Relaxed structures: Pm-3m BaZrO3(110) on Imma SiB3(100)

3 cells of BaZrO3(110) on 1 of SiB3(100), with [1-10] along [001]; the film is strained by +4.5% and −0.3% in the plane and −1.4% along its normal. The learned potential PET-MAD placed the film on the substrate, for up to three pairs of terminations. DFT then relaxed up to 6 Å on each side of the interface, with the rest of the substrate held and the rest of the film rigid, and the same atoms of each slab alone.

The interface (144 B, 21 Ba, 63 O, 48 Si and 21 Zr atoms), relaxed in r2SCAN+rVV10:
297
Lattice="6.1996 0 0 0 12.5422 0 0 0 60.48" pbc="T T F"
Si 0.878 3.12 7.707
Si 5.349 9.391 7.692
B 5.392 0.054 8.175
B 5.416 6.2 8.172
B 0.81 6.325 8.181
B 0.786 12.472 8.176
B 0.09 1.461 8.564
B 0.117 4.791 8.575
B 6.113 7.732 8.566
B 6.087 11.064 8.573
B 4.787 1.018 9.449
B 1.468 0.83 9.47
Si 3.071 1.993 9.473
Si 3.091 4.279 9.496
B 4.809 5.244 9.452
B 1.488 5.439 9.482
B 4.734 7.1 9.468
B 1.415 7.292 9.452
Si 3.13 8.266 9.467
Si 3.109 10.549 9.494
B 1.392 11.515 9.453
B 4.713 11.708 9.477
B 0.035 1.424 10.399
B 0.052 4.848 10.407
B 6.164 7.695 10.4
B 6.149 11.119 10.405
B 5.236 0.046 10.915
B 5.247 6.225 10.913
B 0.963 6.318 10.916
B 0.952 12.495 10.914
Si 0.398 3.131 11.448
Si 5.808 9.403 11.448
Si 2.701 3.131 11.743
Si 3.504 9.402 11.741
B 4.063 0.028 12.177
B 4.067 6.243 12.176
B 2.137 6.299 12.178
B 2.132 12.514 12.176
B 3.08 1.409 12.722
B 3.081 4.861 12.722
B 3.12 7.68 12.722
B 3.12 11.132 12.721
B 1.681 0.869 13.638
B 4.488 0.934 13.638
Si 6.184 1.94 13.638
Si 6.184 4.332 13.638
B 4.488 5.337 13.638
B 1.681 5.402 13.638
B 4.519 7.14 13.638
B 1.712 7.205 13.638
Si 0.016 8.211 13.638
Si 0.016 10.603 13.638
B 1.712 11.608 13.638
B 4.519 11.673 13.638
B 3.084 1.414 14.565
B 3.084 4.857 14.565
B 3.116 7.685 14.565
B 3.116 11.128 14.565
B 4.062 0.02 15.101
B 2.137 6.291 15.101
B 4.062 6.251 15.101
B 2.137 12.522 15.101
Si 2.706 3.136 15.574
Si 3.494 9.407 15.574
Si 0.394 3.136 15.879
Si 5.806 9.407 15.879
B 5.237 0.02 16.352
B 0.963 6.291 16.352
B 5.237 6.251 16.352
B 0.963 12.522 16.352
B 0.016 1.414 16.888
B 0.016 4.857 16.888
B 6.184 7.685 16.888
B 6.184 11.128 16.888
B 1.419 0.869 17.815
B 4.812 0.934 17.815
Si 3.116 1.94 17.815
Si 3.116 4.332 17.815
B 4.812 5.337 17.815
B 1.419 5.402 17.815
B 4.781 7.14 17.815
B 1.388 7.205 17.815
Si 3.084 8.211 17.815
Si 3.084 10.603 17.815
B 1.388 11.608 17.815
B 4.781 11.673 17.815
B 0.016 1.414 18.741
B 0.016 4.857 18.741
B 6.184 7.685 18.741
B 6.184 11.128 18.741
B 5.237 0.02 19.277
B 0.963 6.291 19.277
B 5.237 6.251 19.277
B 0.963 12.522 19.277
Si 0.394 3.136 19.751
Si 5.806 9.407 19.751
Si 2.706 3.136 20.055
Si 3.494 9.407 20.055
B 4.062 0.02 20.528
B 2.137 6.291 20.528
B 4.062 6.251 20.528
B 2.137 12.522 20.528
B 3.084 1.414 21.065
B 3.084 4.857 21.065
B 3.116 7.685 21.065
B 3.116 11.128 21.065
B 1.681 0.869 21.991
B 4.488 0.934 21.991
Si 6.184 1.94 21.991
Si 6.184 4.332 21.991
B 4.488 5.337 21.991
B 1.681 5.402 21.991
B 4.519 7.14 21.991
B 1.712 7.205 21.991
Si 0.016 8.211 21.991
Si 0.016 10.603 21.991
B 1.712 11.608 21.991
B 4.519 11.673 21.991
B 3.084 1.414 22.917
B 3.084 4.857 22.917
B 3.116 7.685 22.917
B 3.116 11.128 22.917
B 4.062 0.02 23.454
B 2.137 6.291 23.454
B 4.062 6.251 23.454
B 2.137 12.522 23.454
Si 2.706 3.136 23.927
Si 3.494 9.407 23.927
Si 0.394 3.136 24.231
Si 5.806 9.407 24.231
B 5.237 0.02 24.704
B 0.963 6.291 24.704
B 5.237 6.251 24.704
B 0.963 12.522 24.704
B 0.016 1.414 25.241
B 0.016 4.857 25.241
B 6.184 7.685 25.241
B 6.184 11.128 25.241
B 1.419 0.869 26.167
B 4.812 0.934 26.167
Si 3.116 1.94 26.167
Si 3.116 4.332 26.167
B 4.812 5.337 26.167
B 1.419 5.402 26.167
B 4.781 7.14 26.167
B 1.388 7.205 26.167
Si 3.084 8.211 26.167
Si 3.084 10.603 26.167
B 1.388 11.608 26.167
B 4.781 11.673 26.167
B 0.017 1.419 27.084
B 0.017 4.852 27.084
B 6.181 7.679 27.082
B 6.181 11.134 27.082
B 5.232 0.028 27.622
B 5.232 6.243 27.622
B 0.956 6.294 27.648
B 0.956 12.519 27.648
Si 0.359 3.136 28.093
Si 5.812 9.407 28.075
Si 2.666 3.136 28.383
Si 3.501 9.407 28.442
B 4.068 0.061 28.883
B 4.068 6.211 28.883
B 2.107 6.294 28.944
B 2.107 12.52 28.944
B 3.063 1.433 29.409
B 3.062 4.839 29.409
B 3.153 7.655 29.463
B 3.153 11.158 29.462
B 4.516 1.025 30.297
B 4.515 5.246 30.297
B 4.603 7.045 30.323
Si 0.034 8.237 30.269
Si 0.034 10.577 30.268
B 4.603 11.768 30.323
B 1.676 0.863 30.427
Si 0.023 2.01 30.367
Si 0.022 4.261 30.367
B 1.675 5.409 30.427
B 1.758 7.21 30.476
B 1.758 11.604 30.476
B 3.086 1.492 31.228
B 3.085 4.779 31.228
B 3.256 7.656 31.273
B 3.256 11.158 31.273
B 4.104 0.157 31.783
B 4.103 6.114 31.782
Si 4.048 9.407 31.785
B 2.278 0.022 31.913
B 2.277 6.249 31.914
Si 2.638 3.136 32.377
O 4.845 0.43 32.964
O 4.846 5.843 32.963
O 4.845 9.407 33.233
O 3.608 3.138 33.922
Zr 3.154 0.906 34.116
Zr 3.156 5.371 34.12
Ba 6.127 3.137 34.174
Ba 0.223 7.308 34.24
Ba 0.223 11.509 34.24
O 3.043 7.375 34.643
Zr 3.278 9.409 34.645
O 3.041 11.443 34.642
O 1.601 1.216 35.545
O 1.601 5.059 35.546
O 1.381 9.408 35.533
O 4.732 1.049 35.729
O 4.732 5.227 35.729
O 4.59 9.41 36.032
Zr 0.105 1.071 37.124
Ba 3.201 3.137 37.098
Zr 0.106 5.205 37.125
O 0.118 3.138 37.23
O 0.191 7.304 37.173
Zr 0.17 9.409 37.236
O 0.192 11.514 37.173
Ba 3.28 7.191 37.278
Ba 3.278 11.629 37.278
O 1.702 1.048 38.64
O 4.802 1.048 38.64
O 1.702 5.228 38.64
O 4.802 5.228 38.64
O 1.702 9.409 38.64
O 4.802 9.409 38.64
Zr 3.252 1.048 40.102
Ba 0.153 3.138 40.102
O 3.252 3.138 40.102
Zr 3.252 5.228 40.102
Ba 0.153 7.319 40.102
O 3.252 7.319 40.102
Zr 3.252 9.409 40.102
Ba 0.153 11.499 40.102
O 3.252 11.499 40.102
O 1.702 1.048 41.565
O 4.802 1.048 41.565
O 1.702 5.228 41.565
O 4.802 5.228 41.565
O 1.702 9.409 41.565
O 4.802 9.409 41.565
Zr 0.153 1.048 43.028
O 0.153 3.138 43.028
Ba 3.252 3.138 43.028
Zr 0.153 5.228 43.028
O 0.153 7.319 43.028
Ba 3.252 7.319 43.028
Zr 0.153 9.409 43.028
O 0.153 11.499 43.028
Ba 3.252 11.499 43.028
O 1.702 1.048 44.491
O 4.802 1.048 44.491
O 1.702 5.228 44.491
O 4.802 5.228 44.491
O 1.702 9.409 44.491
O 4.802 9.409 44.491
Zr 3.252 1.048 45.954
Ba 0.153 3.138 45.954
O 3.252 3.138 45.954
Zr 3.252 5.228 45.954
Ba 0.153 7.319 45.954
O 3.252 7.319 45.954
Zr 3.252 9.409 45.954
Ba 0.153 11.499 45.954
O 3.252 11.499 45.954
O 1.702 1.048 47.417
O 4.802 1.048 47.417
O 1.702 5.228 47.417
O 4.802 5.228 47.417
O 1.702 9.409 47.417
O 4.802 9.409 47.417
Zr 0.202 1.049 48.897
O 0.13 3.139 48.897
Ba 3.274 3.138 48.851
Zr 0.202 5.23 48.897
O 0.13 7.32 48.897
Ba 3.274 7.318 48.851
Zr 0.202 9.411 48.897
O 0.13 11.501 48.897
Ba 3.274 11.499 48.851
O 4.614 1.046 50.149
O 4.614 5.227 50.149
O 4.614 9.408 50.149
O 1.525 1.049 50.494
O 1.525 5.23 50.494
O 1.525 9.411 50.494
Zr 3.546 1.048 51.795
Zr 3.546 5.229 51.795
Zr 3.546 9.41 51.795
Ba 0.27 3.141 51.876
O 3.093 3.14 51.903
Ba 0.27 7.322 51.876
O 3.093 7.321 51.903
Ba 0.27 11.502 51.876
O 3.093 11.501 51.903
O 5.138 1.049 52.851
O 5.138 5.229 52.851
O 5.138 9.41 52.851

The strained slab of Pm-3m BaZrO3(110) alone (21 Ba, 63 O and 21 Zr atoms), relaxed in r2SCAN+rVV10:
105
Lattice="6.1996 0 0 0 12.5422 0 0 0 33.6" pbc="T T F"
O 5.059 1.046 6.982
O 5.059 5.227 6.982
O 5.059 9.408 6.982
O 3.03 3.137 7.945
O 3.029 7.318 7.943
O 3.029 11.498 7.943
Zr 3.475 1.046 8.045
Ba 0.201 3.137 7.952
Zr 3.475 5.227 8.045
Ba 0.202 7.318 7.951
Zr 3.475 9.408 8.044
Ba 0.202 11.499 7.951
O 1.457 1.046 9.333
O 1.457 5.227 9.333
O 1.458 9.408 9.334
O 4.553 1.045 9.685
O 4.553 5.228 9.685
O 4.554 9.408 9.685
Zr 0.141 1.046 10.935
O 0.065 3.136 10.932
Zr 0.141 5.227 10.935
O 0.065 7.317 10.933
Zr 0.142 9.408 10.935
O 0.066 11.498 10.933
Ba 3.225 3.136 10.978
Ba 3.225 7.318 10.979
Ba 3.225 11.498 10.979
O 1.641 1.046 12.412
O 4.741 1.046 12.412
O 1.641 5.227 12.412
O 4.741 5.227 12.412
O 1.641 9.407 12.412
O 4.741 9.407 12.412
Zr 3.191 1.046 13.875
Ba 0.091 3.136 13.875
O 3.191 3.136 13.875
Zr 3.191 5.227 13.875
Ba 0.091 7.317 13.875
O 3.191 7.317 13.875
Zr 3.191 9.407 13.875
Ba 0.091 11.498 13.875
O 3.191 11.498 13.875
O 1.641 1.046 15.338
O 4.741 1.046 15.338
O 1.641 5.227 15.338
O 4.741 5.227 15.338
O 1.641 9.407 15.338
O 4.741 9.407 15.338
Zr 0.091 1.046 16.801
O 0.091 3.136 16.801
Ba 3.191 3.136 16.801
Zr 0.091 5.227 16.801
O 0.091 7.317 16.801
Ba 3.191 7.317 16.801
Zr 0.091 9.407 16.801
O 0.091 11.498 16.801
Ba 3.191 11.498 16.801
O 1.641 1.046 18.264
O 4.741 1.046 18.264
O 1.641 5.227 18.264
O 4.741 5.227 18.264
O 1.641 9.407 18.264
O 4.741 9.407 18.264
Zr 3.191 1.046 19.727
Ba 0.091 3.136 19.727
O 3.191 3.136 19.727
Zr 3.191 5.227 19.727
Ba 0.091 7.317 19.727
O 3.191 7.317 19.727
Zr 3.191 9.407 19.727
Ba 0.091 11.498 19.727
O 3.191 11.498 19.727
O 1.641 1.046 21.189
O 4.741 1.046 21.189
O 1.641 5.227 21.189
O 4.741 5.227 21.189
O 1.641 9.407 21.189
O 4.741 9.407 21.189
Ba 3.212 3.136 22.623
Ba 3.212 7.317 22.623
Ba 3.212 11.497 22.623
Zr 0.141 1.048 22.669
O 0.069 3.138 22.669
Zr 0.141 5.228 22.669
O 0.069 7.318 22.669
Zr 0.141 9.409 22.669
O 0.069 11.499 22.669
O 4.553 1.045 23.922
O 4.553 5.225 23.922
O 4.553 9.406 23.922
O 1.464 1.048 24.266
O 1.464 5.228 24.266
O 1.464 9.409 24.266
Zr 3.484 1.047 25.568
Ba 0.209 3.139 25.649
Zr 3.484 5.227 25.568
Ba 0.209 7.32 25.649
Zr 3.484 9.408 25.568
Ba 0.209 11.501 25.649
O 3.032 3.138 25.675
O 3.032 7.319 25.675
O 3.032 11.5 25.675
O 5.077 1.047 26.623
O 5.077 5.228 26.623
O 5.077 9.408 26.623

The interface (144 B, 21 Ba, 63 O, 48 Si and 21 Zr atoms), relaxed in r2SCAN+rVV10:
297
Lattice="6.1996 0 0 0 12.5422 0 0 0 60.48" pbc="T T F"
Si 3.209 9.412 7.379
Si 5.437 9.403 7.915
B 0.766 0.062 8.294
B 5.363 0.109 8.347
B 0.764 6.2 8.292
B 5.361 6.152 8.348
B 6.125 7.674 8.662
B 6.126 11.131 8.664
B 0.007 1.439 8.811
B 0.007 4.824 8.809
Si 3.087 8.169 9.401
Si 3.088 10.624 9.439
B 1.453 0.928 9.604
Si 3.089 2.025 9.637
Si 3.087 4.229 9.641
B 1.454 5.333 9.604
B 4.716 7.076 9.63
B 1.397 7.182 9.563
B 1.399 11.622 9.566
B 4.718 11.726 9.631
B 4.759 1.021 9.658
B 4.755 5.235 9.656
B 6.17 7.659 10.501
B 6.172 11.147 10.504
B 0.025 1.46 10.577
B 0.023 4.801 10.575
B 5.245 0.045 11.08
B 5.244 6.218 11.077
B 0.966 6.275 11.051
B 0.968 12.529 11.053
Si 5.812 9.402 11.526
Si 0.419 3.131 11.623
Si 3.485 9.407 11.784
Si 2.733 3.134 11.897
B 4.063 0.021 12.324
B 4.062 6.246 12.323
B 2.141 6.293 12.313
B 2.143 12.517 12.314
B 3.12 7.692 12.845
B 3.121 11.119 12.85
B 3.083 1.411 12.872
B 3.082 4.859 12.874
B 1.681 0.869 13.777
B 4.488 0.934 13.777
Si 6.184 1.94 13.777
Si 6.184 4.332 13.777
B 4.488 5.337 13.777
B 1.681 5.402 13.777
B 4.519 7.14 13.777
B 1.712 7.205 13.777
Si 0.016 8.211 13.777
Si 0.016 10.603 13.777
B 1.712 11.608 13.777
B 4.519 11.673 13.777
B 3.084 1.414 14.703
B 3.084 4.857 14.703
B 3.116 7.685 14.703
B 3.116 11.128 14.703
B 4.062 0.02 15.24
B 2.137 6.291 15.24
B 4.062 6.251 15.24
B 2.137 12.522 15.24
Si 2.706 3.136 15.713
Si 3.494 9.407 15.713
Si 0.394 3.136 16.017
Si 5.806 9.407 16.017
B 5.237 0.02 16.49
B 0.963 6.291 16.49
B 5.237 6.251 16.49
B 0.963 12.522 16.49
B 0.016 1.414 17.027
B 0.016 4.857 17.027
B 6.184 7.685 17.027
B 6.184 11.128 17.027
B 1.419 0.869 17.953
B 4.812 0.934 17.953
Si 3.116 1.94 17.953
Si 3.116 4.332 17.953
B 4.812 5.337 17.953
B 1.419 5.402 17.953
B 4.781 7.14 17.953
B 1.388 7.205 17.953
Si 3.084 8.211 17.953
Si 3.084 10.603 17.953
B 1.388 11.608 17.953
B 4.781 11.673 17.953
B 0.016 1.414 18.88
B 0.016 4.857 18.88
B 6.184 7.685 18.88
B 6.184 11.128 18.88
B 5.237 0.02 19.416
B 0.963 6.291 19.416
B 5.237 6.251 19.416
B 0.963 12.522 19.416
Si 0.394 3.136 19.889
Si 5.806 9.407 19.889
Si 2.706 3.136 20.194
Si 3.494 9.407 20.194
B 4.062 0.02 20.667
B 2.137 6.291 20.667
B 4.062 6.251 20.667
B 2.137 12.522 20.667
B 3.084 1.414 21.203
B 3.084 4.857 21.203
B 3.116 7.685 21.203
B 3.116 11.128 21.203
B 1.681 0.869 22.13
B 4.488 0.934 22.13
Si 6.184 1.94 22.13
Si 6.184 4.332 22.13
B 4.488 5.337 22.13
B 1.681 5.402 22.13
B 4.519 7.14 22.13
B 1.712 7.205 22.13
Si 0.016 8.211 22.13
Si 0.016 10.603 22.13
B 1.712 11.608 22.13
B 4.519 11.673 22.13
B 3.084 1.414 23.056
B 3.084 4.857 23.056
B 3.116 7.685 23.056
B 3.116 11.128 23.056
B 4.062 0.02 23.592
B 2.137 6.291 23.592
B 4.062 6.251 23.592
B 2.137 12.522 23.592
Si 2.706 3.136 24.065
Si 3.494 9.407 24.065
Si 0.394 3.136 24.37
Si 5.806 9.407 24.37
B 5.237 0.02 24.843
B 0.963 6.291 24.843
B 5.237 6.251 24.843
B 0.963 12.522 24.843
B 0.016 1.414 25.38
B 0.016 4.857 25.38
B 6.184 7.685 25.38
B 6.184 11.128 25.38
B 1.419 0.869 26.306
B 4.812 0.934 26.306
Si 3.116 1.94 26.306
Si 3.116 4.332 26.306
B 4.812 5.337 26.306
B 1.419 5.402 26.306
B 4.781 7.14 26.306
B 1.388 7.205 26.306
Si 3.084 8.211 26.306
Si 3.084 10.603 26.306
B 1.388 11.608 26.306
B 4.781 11.673 26.306
B 6.189 7.684 27.209
B 6.189 11.129 27.209
B 0.023 1.431 27.251
B 0.023 4.84 27.251
B 5.256 0.017 27.785
B 0.967 6.286 27.76
B 5.256 6.254 27.785
B 0.966 12.527 27.76
Si 5.857 9.406 28.163
Si 0.357 3.135 28.373
Si 3.553 9.406 28.375
Si 2.7 3.136 28.731
B 2.135 6.351 29.006
B 2.135 12.462 29.006
B 4.071 6.327 29.075
B 4.07 12.486 29.075
B 3.101 7.775 29.408
B 3.1 11.038 29.407
B 3.082 1.297 29.67
B 3.082 4.974 29.67
B 1.675 7.392 30.358
Si 6.178 8.314 30.402
Si 6.178 10.498 30.402
B 1.675 11.421 30.357
B 1.663 0.642 30.537
B 1.664 5.629 30.537
B 4.47 7.375 30.479
B 4.469 11.438 30.479
B 4.485 0.684 30.652
Si 6.197 1.748 30.707
Si 6.198 4.523 30.708
B 4.485 5.586 30.652
B 3.023 8.226 31.142
B 3.022 10.586 31.141
B 3.034 1.174 31.466
B 3.035 5.097 31.465
B 2.119 6.672 31.884
B 2.119 12.141 31.883
B 3.857 6.771 32.039
B 3.858 12.04 32.039
Si 3.035 3.136 32.125
Si 0.62 3.135 32.454
O 4.37 7.071 33.328
O 4.37 11.739 33.328
O 3.982 3.134 33.498
Ba 5.534 9.405 34.108
Zr 2.511 7.283 34.521
O 2.398 9.405 34.465
Zr 2.512 11.526 34.521
Ba 5.503 1.092 34.598
Ba 5.503 5.176 34.598
O 2.321 1.03 34.837
Zr 2.387 3.134 34.847
O 2.321 5.237 34.838
O 0.784 7.402 35.821
O 0.784 11.408 35.821
O 0.693 3.133 36.001
O 3.916 7.372 36.022
O 3.916 11.437 36.022
O 3.848 3.133 36.217
Zr 5.537 7.348 37.422
Ba 2.428 9.404 37.415
Zr 5.538 11.461 37.422
Ba 2.446 0.972 37.543
O 5.518 1.019 37.478
Zr 5.513 3.134 37.54
O 5.518 5.248 37.478
Ba 2.446 5.295 37.543
O 5.524 9.405 37.55
O 0.871 3.133 38.928
O 3.97 3.133 38.928
O 0.871 7.314 38.928
O 3.97 7.314 38.928
O 0.871 11.495 38.928
O 3.97 11.495 38.928
O 2.421 1.043 40.391
Ba 5.52 1.043 40.391
Zr 2.421 3.133 40.391
O 2.421 5.224 40.391
Ba 5.52 5.224 40.391
Zr 2.421 7.314 40.391
O 2.421 9.405 40.391
Ba 5.52 9.405 40.391
Zr 2.421 11.495 40.391
O 0.871 3.133 41.854
O 3.97 3.133 41.854
O 0.871 7.314 41.854
O 3.97 7.314 41.854
O 0.871 11.495 41.854
O 3.97 11.495 41.854
Ba 2.421 1.043 43.317
O 5.52 1.043 43.317
Zr 5.52 3.133 43.317
Ba 2.421 5.224 43.317
O 5.52 5.224 43.317
Zr 5.52 7.314 43.317
Ba 2.421 9.405 43.317
O 5.52 9.405 43.317
Zr 5.52 11.495 43.317
O 0.871 3.133 44.779
O 3.97 3.133 44.779
O 0.871 7.314 44.779
O 3.97 7.314 44.779
O 0.871 11.495 44.779
O 3.97 11.495 44.779
O 2.421 1.043 46.242
Ba 5.52 1.043 46.242
Zr 2.421 3.133 46.242
O 2.421 5.224 46.242
Ba 5.52 5.224 46.242
Zr 2.421 7.314 46.242
O 2.421 9.405 46.242
Ba 5.52 9.405 46.242
Zr 2.421 11.495 46.242
O 0.871 3.133 47.705
O 3.97 3.133 47.705
O 0.871 7.314 47.705
O 3.97 7.314 47.705
O 0.871 11.495 47.705
O 3.97 11.495 47.705
Ba 2.442 1.043 49.139
Ba 2.442 5.223 49.139
Ba 2.442 9.404 49.139
O 5.498 1.044 49.185
Zr 5.57 3.135 49.185
O 5.498 5.225 49.185
Zr 5.57 7.316 49.185
O 5.498 9.406 49.185
Zr 5.57 11.497 49.185
O 3.783 3.132 50.438
O 3.783 7.313 50.438
O 3.783 11.493 50.438
O 0.693 3.135 50.782
O 0.693 7.316 50.782
O 0.693 11.497 50.782
Zr 2.714 3.134 52.084
Zr 2.714 7.315 52.084
Zr 2.714 11.496 52.084
O 2.261 1.045 52.191
Ba 5.638 1.046 52.164
O 2.261 5.226 52.191
Ba 5.638 5.227 52.164
O 2.261 9.406 52.191
Ba 5.638 9.408 52.164
O 4.306 3.134 53.139
O 4.306 7.315 53.139
O 4.306 11.496 53.139
